Relaxed surfaces of YB4 (P4/mbm)

Miller indices refer to the conventional cell with roughly a = 7.1 Å, c = 4.0 Å. A slab's termination, or an adsorbate's site, needn't be the most stable one. Unless it was free, the lattice is the bulk crystal's, which may come from another functional.

A (221) slab with H added as an adsorbate (128 B, 1 H and 32 Y atoms), relaxed in RPBE with the first 94 atoms held:
161
Lattice="10.8014 0 0 1.3407 17.8675 0 0 0 23.8755" pbc="T T F"
B 3.095 15.086 6.61
B 2.393 16.427 6.614
Y 11.217 14.522 7.05
B 5.377 2.86 7.075
B 3.76 3.145 7.132
Y 5.11 5.563 7.07
B 2.349 5.806 7.134
B 3.012 7.308 7.07
B 11.438 11.758 7.083
B 9.823 12.068 7.129
B 8.404 14.748 7.129
B 9.065 16.253 7.093
B 4.349 1.63 7.447
B 1.419 7.146 7.434
B 10.398 10.541 7.427
B 7.471 16.079 7.443
B 9.811 2.362 7.473
B 5.076 11.238 7.468
B 3.102 13.752 7.543
Y 1.638 1.658 7.59
B 7.82 4.939 7.618
Y 10.708 4.889 7.594
B 6.11 8.146 7.609
Y 7.705 10.57 7.591
Y 5.997 13.83 7.585
B 1.295 17.18 7.553
B 6.747 3.534 7.719
B 2.622 4.249 7.74
B 4.344 8.052 7.721
B 8.675 13.172 7.718
B 1.998 12.408 7.756
B 10.363 17.019 7.762
B 9.794 0.755 7.933
B 8.479 3.282 7.901
B 5.114 9.625 7.888
B 3.754 12.144 7.925
Y 2.153 9.701 8.038
Y 6.87 0.797 8.051
B 4.162 0.332 8.541
B 10.996 7.698 8.491
B 10.182 9.223 8.491
B 6.306 16.666 8.543
Y 8.2 7.202 8.971
Y 3.529 16.171 9.04
B 0.059 0.049 9.143
B 6.748 4.772 9.09
B 5.376 7.361 9.087
B 3.777 13.426 9.132
B 2.023 13.688 9.082
B 11.432 16.319 9.085
B 8.495 4.499 9.161
B 6.132 8.961 9.15
B 1.809 3.822 9.293
B 7.876 12.745 9.275
B 7.389 3.141 9.421
B 4.382 8.804 9.412
B 2.667 12.058 9.418
B 10.45 17.772 9.426
Y 4.622 3.233 9.722
Y 2.919 6.473 9.72
Y 10.713 12.158 9.719
Y 8.972 15.43 9.724
B 3.036 0.824 9.768
B 10.802 6.516 9.756
B 9.1 9.733 9.757
B 6.09 15.458 9.771
B 5.611 5.828 9.889
B 11.688 14.77 9.876
B 1.28 0.69 10.045
B 7.353 9.61 10.045
B 4.995 14.08 10.032
B 2.025 2.304 10.111
B 0.671 4.849 10.108
B 9.719 5.139 10.058
B 8.102 11.226 10.102
B 6.75 13.79 10.103
Y 9.936 2.407 10.23
Y 5.2 11.327 10.218
B 8.013 0.375 10.697
B 7.182 1.948 10.699
B 3.266 9.303 10.676
B 2.435 10.876 10.678
Y 11.312 8.843 11.146
Y 6.588 17.792 11.158
B 2.346 0.025 11.274
B 3.094 1.641 11.33
B 0.729 6.112 11.317
B 9.776 6.401 11.268
B 8.422 8.947 11.265
B 9.167 10.561 11.33
B 6.793 15.038 11.343
B 5.038 15.329 11.272
B 4.837 5.423 11.486
B 10.901 14.349 11.5
B 1.347 1.512 11.619
B 10.446 4.734 11.618
Y 5.825 8.026 11.649
B 7.413 10.428 11.606
B 5.698 13.66 11.603
Y 7.537 4.781 11.656
Y 2.817 13.691 11.653
Y 11.885 16.957 11.657
B 1.34 11.345 11.949
B 6.061 2.442 11.982
B 3.061 8.112 11.955
B 9.122 17.06 11.96
B 8.646 7.433 12.082
B 3.906 16.363 12.092
B 1.958 6.752 12.214
B 10.39 11.2 12.231
B 8.013 15.689 12.242
B 4.3 2.29 12.254
B 5.06 3.904 12.317
Y 2.186 4.064 12.293
B 3.706 6.48 12.285
B 11.158 12.797 12.291
Y 8.261 12.946 12.333
B 9.765 15.428 12.293
B 6.286 10.92 12.829
B 5.48 12.453 12.829
B 0.279 2.023 12.891
B 10.272 3.552 12.888
Y 8.317 1.546 13.335
Y 3.577 10.455 13.325
B 11.459 10.49 13.438
B 5.359 1.599 13.485
B 1.979 7.959 13.485
B 8.036 16.967 13.454
B 7.836 7.006 13.636
B 3.71 7.716 13.647
B 1.426 12.094 13.613
B 3.108 15.931 13.646
B 9.789 16.708 13.621
B 6.146 3.19 13.655
Y 2.722 0.59 13.752
B 4.423 3.069 13.793
B 2.647 6.291 13.754
Y 10.555 6.356 13.78
Y 8.821 9.595 13.785
B 10.495 11.932 13.822
Y 5.791 15.281 13.788
B 8.69 15.362 13.832
B 9.051 4.107 13.939
B 11.447 8.883 13.901
B 6.102 9.63 13.924
B 4.315 13.029 13.933
B 6.707 17.86 13.913
B 0.058 0.702 13.958
B 8.115 5.446 14.239
B 6.692 8.113 14.244
B 3.377 14.361 14.239
B 1.957 17.034 14.244
B 7.463 3.942 14.315
Y 5.421 5.768 14.285
B 5.079 8.399 14.303
B 2.725 12.855 14.288
Y 11.37 14.587 14.324
B 11.15 17.356 14.294
H 3.622 3.357 14.662
B 9.392 12.682 14.758
B 8.694 14.025 14.763

A (221) slab with H added as an adsorbate (128 B, 1 H and 32 Y atoms), relaxed in RPBE with the first 94 atoms held:
161
Lattice="10.8014 0 0 1.3407 17.8675 0 0 0 23.8755" pbc="T T F"
B 3.095 15.086 6.61
B 2.393 16.427 6.614
Y 11.217 14.522 7.05
B 5.377 2.86 7.075
B 3.76 3.145 7.132
Y 5.11 5.563 7.07
B 2.349 5.806 7.134
B 3.012 7.308 7.07
B 11.438 11.758 7.083
B 9.823 12.068 7.129
B 8.404 14.748 7.129
B 9.065 16.253 7.093
B 4.349 1.63 7.447
B 1.419 7.146 7.434
B 10.398 10.541 7.427
B 7.471 16.079 7.443
B 9.811 2.362 7.473
B 5.076 11.238 7.468
B 3.102 13.752 7.543
Y 1.638 1.658 7.59
B 7.82 4.939 7.618
Y 10.708 4.889 7.594
B 6.11 8.146 7.609
Y 7.705 10.57 7.591
Y 5.997 13.83 7.585
B 1.295 17.18 7.553
B 6.747 3.534 7.719
B 2.622 4.249 7.74
B 4.344 8.052 7.721
B 8.675 13.172 7.718
B 1.998 12.408 7.756
B 10.363 17.019 7.762
B 9.794 0.755 7.933
B 8.479 3.282 7.901
B 5.114 9.625 7.888
B 3.754 12.144 7.925
Y 2.153 9.701 8.038
Y 6.87 0.797 8.051
B 4.162 0.332 8.541
B 10.996 7.698 8.491
B 10.182 9.223 8.491
B 6.306 16.666 8.543
Y 8.2 7.202 8.971
Y 3.529 16.171 9.04
B 0.059 0.049 9.143
B 6.748 4.772 9.09
B 5.376 7.361 9.087
B 3.777 13.426 9.132
B 2.023 13.688 9.082
B 11.432 16.319 9.085
B 8.495 4.499 9.161
B 6.132 8.961 9.15
B 1.809 3.822 9.293
B 7.876 12.745 9.275
B 7.389 3.141 9.421
B 4.382 8.804 9.412
B 2.667 12.058 9.418
B 10.45 17.772 9.426
Y 4.622 3.233 9.722
Y 2.919 6.473 9.72
Y 10.713 12.158 9.719
Y 8.972 15.43 9.724
B 3.036 0.824 9.768
B 10.802 6.516 9.756
B 9.1 9.733 9.757
B 6.09 15.458 9.771
B 5.611 5.828 9.889
B 11.688 14.77 9.876
B 1.28 0.69 10.045
B 7.353 9.61 10.045
B 4.995 14.08 10.032
B 2.025 2.304 10.111
B 0.671 4.849 10.108
B 9.719 5.139 10.058
B 8.102 11.226 10.102
B 6.75 13.79 10.103
Y 9.936 2.407 10.23
Y 5.2 11.327 10.218
B 8.013 0.375 10.697
B 7.182 1.948 10.699
B 3.266 9.303 10.676
B 2.435 10.876 10.678
Y 11.312 8.843 11.146
Y 6.588 17.792 11.158
B 2.346 0.025 11.274
B 3.094 1.641 11.33
B 0.729 6.112 11.317
B 9.776 6.401 11.268
B 8.422 8.947 11.265
B 9.167 10.561 11.33
B 6.793 15.038 11.343
B 5.038 15.329 11.272
B 4.837 5.423 11.486
B 10.901 14.349 11.5
B 1.348 1.524 11.614
B 10.449 4.736 11.619
B 7.412 10.428 11.608
B 5.7 13.657 11.599
Y 7.529 4.779 11.654
Y 5.826 8.018 11.653
Y 2.815 13.684 11.655
Y 11.88 16.96 11.657
B 1.336 11.348 11.95
B 6.066 2.42 11.976
B 3.059 8.11 11.955
B 9.1 17.074 11.969
B 8.639 7.43 12.083
B 3.927 16.38 12.116
B 4.316 2.297 12.219
B 1.953 6.754 12.213
B 10.387 11.203 12.233
B 8.017 15.684 12.24
B 5.071 3.887 12.297
B 3.7 6.477 12.289
B 11.154 12.801 12.293
Y 8.26 12.946 12.336
B 9.763 15.433 12.299
Y 2.248 4.051 12.409
B 6.29 10.923 12.837
B 5.489 12.462 12.838
B 0.275 2.031 12.887
B 10.254 3.553 12.883
Y 8.33 1.566 13.341
Y 3.576 10.456 13.322
B 11.452 10.496 13.443
B 8.042 16.967 13.448
B 5.332 1.637 13.48
B 1.968 7.971 13.473
B 7.824 7.005 13.641
B 1.423 12.097 13.615
B 9.797 16.702 13.624
B 6.099 3.207 13.656
B 3.699 7.72 13.656
B 3.115 15.944 13.659
Y 2.711 0.701 13.765
B 4.332 3.092 13.776
B 2.628 6.315 13.759
Y 10.544 6.367 13.782
Y 8.812 9.594 13.785
B 10.49 11.941 13.823
Y 5.778 15.233 13.769
B 8.682 15.373 13.844
B 0.055 0.708 13.949
B 9.028 4.109 13.934
B 11.437 8.89 13.901
B 6.097 9.626 13.927
B 4.314 13.035 13.937
B 5.404 0.029 13.968
B 8.1 5.446 14.24
B 6.684 8.109 14.244
B 1.968 17.05 14.246
B 7.433 3.946 14.305
Y 5.346 5.703 14.308
B 5.069 8.397 14.301
B 2.72 12.862 14.287
B 3.378 14.366 14.251
Y 11.371 14.59 14.327
B 11.154 17.359 14.292
B 9.392 12.696 14.762
B 8.684 14.033 14.774
H 5.983 17.464 14.88

A (221) slab with OH added as an adsorbate (128 B, 1 H, 1 O and 32 Y atoms), relaxed in RPBE with the first 94 atoms held:
162
Lattice="10.8014 0 0 1.3407 17.8675 0 0 0 23.8755" pbc="T T F"
B 3.095 15.086 6.61
B 2.393 16.427 6.614
Y 11.217 14.522 7.05
B 5.377 2.86 7.075
B 3.76 3.145 7.132
Y 5.11 5.563 7.07
B 2.349 5.806 7.134
B 3.012 7.308 7.07
B 11.438 11.758 7.083
B 9.823 12.068 7.129
B 8.404 14.748 7.129
B 9.065 16.253 7.093
B 4.349 1.63 7.447
B 1.419 7.146 7.434
B 10.398 10.541 7.427
B 7.471 16.079 7.443
B 9.811 2.362 7.473
B 5.076 11.238 7.468
B 3.102 13.752 7.543
Y 1.638 1.658 7.59
B 7.82 4.939 7.618
Y 10.708 4.889 7.594
B 6.11 8.146 7.609
Y 7.705 10.57 7.591
Y 5.997 13.83 7.585
B 1.295 17.18 7.553
B 6.747 3.534 7.719
B 2.622 4.249 7.74
B 4.344 8.052 7.721
B 8.675 13.172 7.718
B 1.998 12.408 7.756
B 10.363 17.019 7.762
B 9.794 0.755 7.933
B 8.479 3.282 7.901
B 5.114 9.625 7.888
B 3.754 12.144 7.925
Y 2.153 9.701 8.038
Y 6.87 0.797 8.051
B 4.162 0.332 8.541
B 10.996 7.698 8.491
B 10.182 9.223 8.491
B 6.306 16.666 8.543
Y 8.2 7.202 8.971
Y 3.529 16.171 9.04
B 0.059 0.049 9.143
B 6.748 4.772 9.09
B 5.376 7.361 9.087
B 3.777 13.426 9.132
B 2.023 13.688 9.082
B 11.432 16.319 9.085
B 8.495 4.499 9.161
B 6.132 8.961 9.15
B 1.809 3.822 9.293
B 7.876 12.745 9.275
B 7.389 3.141 9.421
B 4.382 8.804 9.412
B 2.667 12.058 9.418
B 10.45 17.772 9.426
Y 4.622 3.233 9.722
Y 2.919 6.473 9.72
Y 10.713 12.158 9.719
Y 8.972 15.43 9.724
B 3.036 0.824 9.768
B 10.802 6.516 9.756
B 9.1 9.733 9.757
B 6.09 15.458 9.771
B 5.611 5.828 9.889
B 11.688 14.77 9.876
B 1.28 0.69 10.045
B 7.353 9.61 10.045
B 4.995 14.08 10.032
B 2.025 2.304 10.111
B 0.671 4.849 10.108
B 9.719 5.139 10.058
B 8.102 11.226 10.102
B 6.75 13.79 10.103
Y 9.936 2.407 10.23
Y 5.2 11.327 10.218
B 8.013 0.375 10.697
B 7.182 1.948 10.699
B 3.266 9.303 10.676
B 2.435 10.876 10.678
Y 11.312 8.843 11.146
Y 6.588 17.792 11.158
B 2.346 0.025 11.274
B 3.094 1.641 11.33
B 0.729 6.112 11.317
B 9.776 6.401 11.268
B 8.422 8.947 11.265
B 9.167 10.561 11.33
B 6.793 15.038 11.343
B 5.038 15.329 11.272
B 4.837 5.423 11.486
B 10.901 14.349 11.5
B 1.349 1.521 11.619
B 10.448 4.735 11.618
B 7.413 10.431 11.607
Y 2.819 13.691 11.65
B 5.701 13.661 11.605
Y 7.531 4.778 11.658
Y 5.821 8.015 11.652
Y 11.88 16.964 11.658
B 6.068 2.443 11.963
B 3.056 8.11 11.954
B 1.329 11.359 11.96
B 9.126 17.051 11.966
B 8.638 7.433 12.083
B 3.92 16.377 12.101
B 4.32 2.282 12.225
B 1.949 6.754 12.214
B 10.384 11.212 12.226
B 8.018 15.686 12.239
B 5.074 3.885 12.291
B 3.696 6.48 12.288
B 11.131 12.819 12.307
Y 8.242 12.947 12.255
B 9.776 15.412 12.293
Y 2.252 4.051 12.408
B 6.289 10.922 12.838
B 5.488 12.46 12.846
B 0.268 2.032 12.883
B 10.25 3.554 12.883
Y 8.295 1.545 13.336
Y 3.559 10.45 13.322
B 5.35 1.605 13.477
B 1.961 7.981 13.466
B 11.441 10.524 13.456
B 8.057 16.928 13.494
B 7.825 7.007 13.638
B 1.404 12.115 13.636
B 9.811 16.704 13.616
B 6.105 3.188 13.661
B 3.689 7.718 13.663
B 3.118 15.947 13.664
Y 2.761 0.68 13.787
B 4.342 3.091 13.77
B 2.621 6.316 13.761
Y 10.536 6.365 13.78
Y 8.8 9.626 13.849
B 10.451 12.019 13.775
Y 5.781 15.277 13.773
B 8.767 15.276 13.809
B 0.062 0.717 13.945
B 9.028 4.105 13.941
B 11.44 8.913 13.899
B 6.08 9.619 13.918
B 4.309 13.032 13.932
B 6.733 17.856 13.921
B 8.096 5.445 14.246
B 6.672 8.1 14.237
B 3.384 14.37 14.248
B 7.434 3.943 14.309
Y 5.34 5.689 14.302
B 5.059 8.394 14.306
B 2.716 12.87 14.295
Y 11.462 14.656 14.314
B 1.981 17.061 14.254
B 11.168 17.362 14.292
B 8.805 13.909 14.703
B 9.238 12.396 14.934
O 8.802 11.259 15.738
H 8.036 11.469 16.296

A (221) slab with OH added as an adsorbate (128 B, 1 H, 1 O and 32 Y atoms), relaxed in RPBE with the first 94 atoms held:
162
Lattice="10.8014 0 0 1.3407 17.8675 0 0 0 23.8755" pbc="T T F"
B 3.095 15.086 6.61
B 2.393 16.427 6.614
Y 11.217 14.522 7.05
B 5.377 2.86 7.075
B 3.76 3.145 7.132
Y 5.11 5.563 7.07
B 2.349 5.806 7.134
B 3.012 7.308 7.07
B 11.438 11.758 7.083
B 9.823 12.068 7.129
B 8.404 14.748 7.129
B 9.065 16.253 7.093
B 4.349 1.63 7.447
B 1.419 7.146 7.434
B 10.398 10.541 7.427
B 7.471 16.079 7.443
B 9.811 2.362 7.473
B 5.076 11.238 7.468
B 3.102 13.752 7.543
Y 1.638 1.658 7.59
B 7.82 4.939 7.618
Y 10.708 4.889 7.594
B 6.11 8.146 7.609
Y 7.705 10.57 7.591
Y 5.997 13.83 7.585
B 1.295 17.18 7.553
B 6.747 3.534 7.719
B 2.622 4.249 7.74
B 4.344 8.052 7.721
B 8.675 13.172 7.718
B 1.998 12.408 7.756
B 10.363 17.019 7.762
B 9.794 0.755 7.933
B 8.479 3.282 7.901
B 5.114 9.625 7.888
B 3.754 12.144 7.925
Y 2.153 9.701 8.038
Y 6.87 0.797 8.051
B 4.162 0.332 8.541
B 10.996 7.698 8.491
B 10.182 9.223 8.491
B 6.306 16.666 8.543
Y 8.2 7.202 8.971
Y 3.529 16.171 9.04
B 0.059 0.049 9.143
B 6.748 4.772 9.09
B 5.376 7.361 9.087
B 3.777 13.426 9.132
B 2.023 13.688 9.082
B 11.432 16.319 9.085
B 8.495 4.499 9.161
B 6.132 8.961 9.15
B 1.809 3.822 9.293
B 7.876 12.745 9.275
B 7.389 3.141 9.421
B 4.382 8.804 9.412
B 2.667 12.058 9.418
B 10.45 17.772 9.426
Y 4.622 3.233 9.722
Y 2.919 6.473 9.72
Y 10.713 12.158 9.719
Y 8.972 15.43 9.724
B 3.036 0.824 9.768
B 10.802 6.516 9.756
B 9.1 9.733 9.757
B 6.09 15.458 9.771
B 5.611 5.828 9.889
B 11.688 14.77 9.876
B 1.28 0.69 10.045
B 7.353 9.61 10.045
B 4.995 14.08 10.032
B 2.025 2.304 10.111
B 0.671 4.849 10.108
B 9.719 5.139 10.058
B 8.102 11.226 10.102
B 6.75 13.79 10.103
Y 9.936 2.407 10.23
Y 5.2 11.327 10.218
B 8.013 0.375 10.697
B 7.182 1.948 10.699
B 3.266 9.303 10.676
B 2.435 10.876 10.678
Y 11.312 8.843 11.146
Y 6.588 17.792 11.158
B 2.346 0.025 11.274
B 3.094 1.641 11.33
B 0.729 6.112 11.317
B 9.776 6.401 11.268
B 8.422 8.947 11.265
B 9.167 10.561 11.33
B 6.793 15.038 11.343
B 5.038 15.329 11.272
B 4.837 5.423 11.486
B 10.901 14.349 11.5
B 1.348 1.522 11.614
B 10.45 4.735 11.619
B 7.412 10.429 11.608
B 5.699 13.658 11.598
Y 7.53 4.782 11.654
Y 5.825 8.019 11.653
Y 2.813 13.681 11.654
Y 11.883 16.958 11.656
B 6.066 2.419 11.974
B 3.059 8.11 11.954
B 1.335 11.347 11.95
B 9.102 17.074 11.967
B 8.64 7.431 12.085
B 3.939 16.386 12.125
B 4.314 2.3 12.223
B 1.953 6.754 12.213
B 10.386 11.203 12.232
B 8.019 15.683 12.24
B 5.069 3.891 12.295
B 3.7 6.477 12.289
B 11.153 12.8 12.293
Y 8.257 12.951 12.339
B 9.763 15.428 12.297
Y 2.246 4.05 12.412
B 6.29 10.925 12.837
B 5.49 12.466 12.84
B 0.281 2.03 12.892
B 10.257 3.552 12.885
Y 8.328 1.565 13.332
Y 3.574 10.454 13.32
B 11.45 10.495 13.443
B 8.067 16.972 13.442
B 5.349 1.657 13.478
B 1.968 7.971 13.474
B 7.825 7.008 13.641
B 1.421 12.091 13.616
B 3.101 15.932 13.642
B 9.811 16.693 13.616
B 6.103 3.225 13.651
B 3.699 7.722 13.656
Y 2.696 0.678 13.781
B 4.336 3.096 13.782
B 2.628 6.315 13.76
Y 10.545 6.369 13.78
Y 8.812 9.596 13.785
B 10.489 11.94 13.824
Y 5.749 15.225 13.789
B 8.682 15.373 13.844
B 9.032 4.112 13.935
B 11.436 8.889 13.902
B 6.095 9.628 13.927
B 4.309 13.031 13.94
B 5.509 0.085 14.02
B 0.059 0.706 13.954
B 8.105 5.45 14.242
B 6.683 8.111 14.245
B 3.364 14.359 14.244
B 1.964 17.042 14.243
B 7.436 3.952 14.305
Y 5.346 5.708 14.304
B 5.068 8.399 14.303
B 2.718 12.852 14.289
Y 11.368 14.583 14.323
B 11.155 17.357 14.293
B 9.389 12.696 14.762
B 8.68 14.034 14.776
O 5.874 17.396 15.1
H 6.191 17.549 16.004

A (221) slab (128 B and 32 Y atoms), relaxed in RPBE with the first 94 atoms held:
160
Lattice="10.8014 0 0 1.3407 17.8675 0 0 0 23.8755" pbc="T T F"
B 3.095 15.086 6.61
B 2.393 16.427 6.614
Y 11.217 14.522 7.05
B 5.377 2.86 7.075
B 3.76 3.145 7.132
Y 5.11 5.563 7.07
B 2.349 5.806 7.134
B 3.012 7.308 7.07
B 11.438 11.758 7.083
B 9.823 12.068 7.129
B 8.404 14.748 7.129
B 9.065 16.253 7.093
B 4.349 1.63 7.447
B 1.419 7.146 7.434
B 10.398 10.541 7.427
B 7.471 16.079 7.443
B 9.811 2.362 7.473
B 5.076 11.238 7.468
B 3.102 13.752 7.543
Y 1.638 1.658 7.59
B 7.82 4.939 7.618
Y 10.708 4.889 7.594
B 6.11 8.146 7.609
Y 7.705 10.57 7.591
Y 5.997 13.83 7.585
B 1.295 17.18 7.553
B 6.747 3.534 7.719
B 2.622 4.249 7.74
B 4.344 8.052 7.721
B 8.675 13.172 7.718
B 1.998 12.408 7.756
B 10.363 17.019 7.762
B 9.794 0.755 7.933
B 8.479 3.282 7.901
B 5.114 9.625 7.888
B 3.754 12.144 7.925
Y 2.153 9.701 8.038
Y 6.87 0.797 8.051
B 4.162 0.332 8.541
B 10.996 7.698 8.491
B 10.182 9.223 8.491
B 6.306 16.666 8.543
Y 8.2 7.202 8.971
Y 3.529 16.171 9.04
B 0.059 0.049 9.143
B 6.748 4.772 9.09
B 5.376 7.361 9.087
B 3.777 13.426 9.132
B 2.023 13.688 9.082
B 11.432 16.319 9.085
B 8.495 4.499 9.161
B 6.132 8.961 9.15
B 1.809 3.822 9.293
B 7.876 12.745 9.275
B 7.389 3.141 9.421
B 4.382 8.804 9.412
B 2.667 12.058 9.418
B 10.45 17.772 9.426
Y 4.622 3.233 9.722
Y 2.919 6.473 9.72
Y 10.713 12.158 9.719
Y 8.972 15.43 9.724
B 3.036 0.824 9.768
B 10.802 6.516 9.756
B 9.1 9.733 9.757
B 6.09 15.458 9.771
B 5.611 5.828 9.889
B 11.688 14.77 9.876
B 1.28 0.69 10.045
B 7.353 9.61 10.045
B 4.995 14.08 10.032
B 2.025 2.304 10.111
B 0.671 4.849 10.108
B 9.719 5.139 10.058
B 8.102 11.226 10.102
B 6.75 13.79 10.103
Y 9.936 2.407 10.23
Y 5.2 11.327 10.218
B 8.013 0.375 10.697
B 7.182 1.948 10.699
B 3.266 9.303 10.676
B 2.435 10.876 10.678
Y 11.312 8.843 11.146
Y 6.588 17.792 11.158
B 2.346 0.025 11.274
B 3.094 1.641 11.33
B 0.729 6.112 11.317
B 9.776 6.401 11.268
B 8.422 8.947 11.265
B 9.167 10.561 11.33
B 6.793 15.038 11.343
B 5.038 15.329 11.272
B 4.837 5.423 11.486
B 10.901 14.349 11.5
B 1.348 1.518 11.619
B 10.447 4.735 11.619
B 7.412 10.427 11.608
B 5.699 13.66 11.605
Y 7.528 4.778 11.656
Y 5.825 8.016 11.654
Y 2.816 13.689 11.652
Y 11.878 16.959 11.657
B 1.336 11.346 11.949
B 6.066 2.447 11.964
B 3.058 8.111 11.955
B 9.121 17.06 11.958
B 8.639 7.429 12.083
B 3.913 16.374 12.101
B 4.316 2.289 12.225
B 1.952 6.753 12.213
B 10.388 11.201 12.232
B 8.011 15.692 12.242
B 5.071 3.89 12.289
B 3.699 6.478 12.286
B 11.157 12.8 12.291
Y 8.262 12.948 12.336
B 9.765 15.429 12.294
Y 2.249 4.049 12.402
B 6.284 10.919 12.835
B 5.48 12.452 12.832
B 0.266 2.029 12.886
B 10.252 3.552 12.884
Y 8.295 1.551 13.339
Y 3.578 10.456 13.326
B 11.453 10.495 13.444
B 8.032 16.975 13.449
B 5.334 1.625 13.488
B 1.968 7.971 13.474
B 7.826 7.002 13.637
B 1.424 12.099 13.614
B 9.791 16.711 13.619
B 6.103 3.197 13.655
B 3.7 7.717 13.655
B 3.113 15.945 13.656
Y 2.743 0.679 13.784
B 4.337 3.105 13.766
B 2.628 6.313 13.758
Y 10.54 6.361 13.781
Y 8.811 9.592 13.786
B 10.491 11.94 13.823
Y 5.791 15.289 13.792
B 8.687 15.367 13.833
B 5.37 0.012 13.908
B 9.028 4.103 13.941
B 11.436 8.888 13.901
B 6.099 9.622 13.93
B 4.315 13.038 13.934
B 10.852 0.71 13.95
B 8.097 5.444 14.242
B 6.686 8.106 14.245
B 3.382 14.369 14.247
B 1.965 17.049 14.245
B 7.435 3.943 14.307
Y 5.339 5.688 14.306
B 5.07 8.391 14.301
B 2.722 12.864 14.285
Y 11.371 14.595 14.327
B 11.152 17.361 14.292
B 9.391 12.691 14.761
B 8.688 14.032 14.766

A (221) slab with O added as an adsorbate (128 B, 1 O and 32 Y atoms), relaxed in RPBE with the first 94 atoms held:
161
Lattice="10.8014 0 0 1.3407 17.8675 0 0 0 23.8755" pbc="T T F"
B 3.095 15.086 6.61
B 2.393 16.427 6.614
Y 11.217 14.522 7.05
B 5.377 2.86 7.075
B 3.76 3.145 7.132
Y 5.11 5.563 7.07
B 2.349 5.806 7.134
B 3.012 7.308 7.07
B 11.438 11.758 7.083
B 9.823 12.068 7.129
B 8.404 14.748 7.129
B 9.065 16.253 7.093
B 4.349 1.63 7.447
B 1.419 7.146 7.434
B 10.398 10.541 7.427
B 7.471 16.079 7.443
B 9.811 2.362 7.473
B 5.076 11.238 7.468
B 3.102 13.752 7.543
Y 1.638 1.658 7.59
B 7.82 4.939 7.618
Y 10.708 4.889 7.594
B 6.11 8.146 7.609
Y 7.705 10.57 7.591
Y 5.997 13.83 7.585
B 1.295 17.18 7.553
B 6.747 3.534 7.719
B 2.622 4.249 7.74
B 4.344 8.052 7.721
B 8.675 13.172 7.718
B 1.998 12.408 7.756
B 10.363 17.019 7.762
B 9.794 0.755 7.933
B 8.479 3.282 7.901
B 5.114 9.625 7.888
B 3.754 12.144 7.925
Y 2.153 9.701 8.038
Y 6.87 0.797 8.051
B 4.162 0.332 8.541
B 10.996 7.698 8.491
B 10.182 9.223 8.491
B 6.306 16.666 8.543
Y 8.2 7.202 8.971
Y 3.529 16.171 9.04
B 0.059 0.049 9.143
B 6.748 4.772 9.09
B 5.376 7.361 9.087
B 3.777 13.426 9.132
B 2.023 13.688 9.082
B 11.432 16.319 9.085
B 8.495 4.499 9.161
B 6.132 8.961 9.15
B 1.809 3.822 9.293
B 7.876 12.745 9.275
B 7.389 3.141 9.421
B 4.382 8.804 9.412
B 2.667 12.058 9.418
B 10.45 17.772 9.426
Y 4.622 3.233 9.722
Y 2.919 6.473 9.72
Y 10.713 12.158 9.719
Y 8.972 15.43 9.724
B 3.036 0.824 9.768
B 10.802 6.516 9.756
B 9.1 9.733 9.757
B 6.09 15.458 9.771
B 5.611 5.828 9.889
B 11.688 14.77 9.876
B 1.28 0.69 10.045
B 7.353 9.61 10.045
B 4.995 14.08 10.032
B 2.025 2.304 10.111
B 0.671 4.849 10.108
B 9.719 5.139 10.058
B 8.102 11.226 10.102
B 6.75 13.79 10.103
Y 9.936 2.407 10.23
Y 5.2 11.327 10.218
B 8.013 0.375 10.697
B 7.182 1.948 10.699
B 3.266 9.303 10.676
B 2.435 10.876 10.678
Y 11.312 8.843 11.146
Y 6.588 17.792 11.158
B 2.346 0.025 11.274
B 3.094 1.641 11.33
B 0.729 6.112 11.317
B 9.776 6.401 11.268
B 8.422 8.947 11.265
B 9.167 10.561 11.33
B 6.793 15.038 11.343
B 5.038 15.329 11.272
B 4.837 5.423 11.486
B 10.901 14.349 11.5
B 1.352 1.518 11.619
B 10.45 4.736 11.618
B 7.411 10.428 11.608
B 5.695 13.662 11.604
Y 7.534 4.786 11.652
Y 5.827 8.016 11.653
Y 2.812 13.689 11.651
Y 11.889 16.956 11.651
B 1.335 11.346 11.949
B 6.07 2.42 11.976
B 3.059 8.109 11.954
B 9.104 17.079 11.969
B 8.638 7.43 12.084
B 3.918 16.375 12.104
B 4.319 2.283 12.234
B 1.953 6.752 12.213
B 10.385 11.204 12.231
B 5.074 3.884 12.295
B 3.699 6.475 12.29
B 11.153 12.8 12.292
Y 8.25 12.951 12.342
B 9.759 15.435 12.302
B 8.007 15.697 12.25
Y 2.249 4.046 12.416
B 6.286 10.923 12.837
B 5.481 12.456 12.835
B 0.274 2.031 12.887
B 10.256 3.553 12.883
Y 8.36 1.582 13.341
Y 3.573 10.452 13.323
B 11.45 10.493 13.438
B 8.06 16.977 13.447
B 5.347 1.65 13.485
B 1.968 7.97 13.474
B 7.825 7.008 13.638
B 1.421 12.09 13.612
B 3.074 15.92 13.621
B 9.792 16.714 13.629
B 6.107 3.201 13.666
B 3.699 7.719 13.656
Y 2.729 0.635 13.836
B 4.338 3.11 13.772
B 2.628 6.314 13.76
Y 10.543 6.369 13.781
Y 8.811 9.594 13.785
B 10.491 11.937 13.823
Y 5.73 15.285 13.844
B 8.69 15.37 13.84
B 0.062 0.705 13.948
B 9.032 4.116 13.933
B 11.437 8.888 13.899
B 6.096 9.626 13.928
B 4.311 13.035 13.938
B 5.448 0.052 14.095
B 8.099 5.45 14.238
B 6.683 8.109 14.242
B 3.353 14.357 14.235
B 1.949 17.031 14.229
B 7.438 3.949 14.307
Y 5.343 5.704 14.312
B 5.068 8.398 14.301
B 2.72 12.848 14.285
Y 11.369 14.583 14.327
B 11.148 17.368 14.292
B 9.389 12.688 14.76
B 8.697 14.033 14.769
O 5.777 17.345 14.892
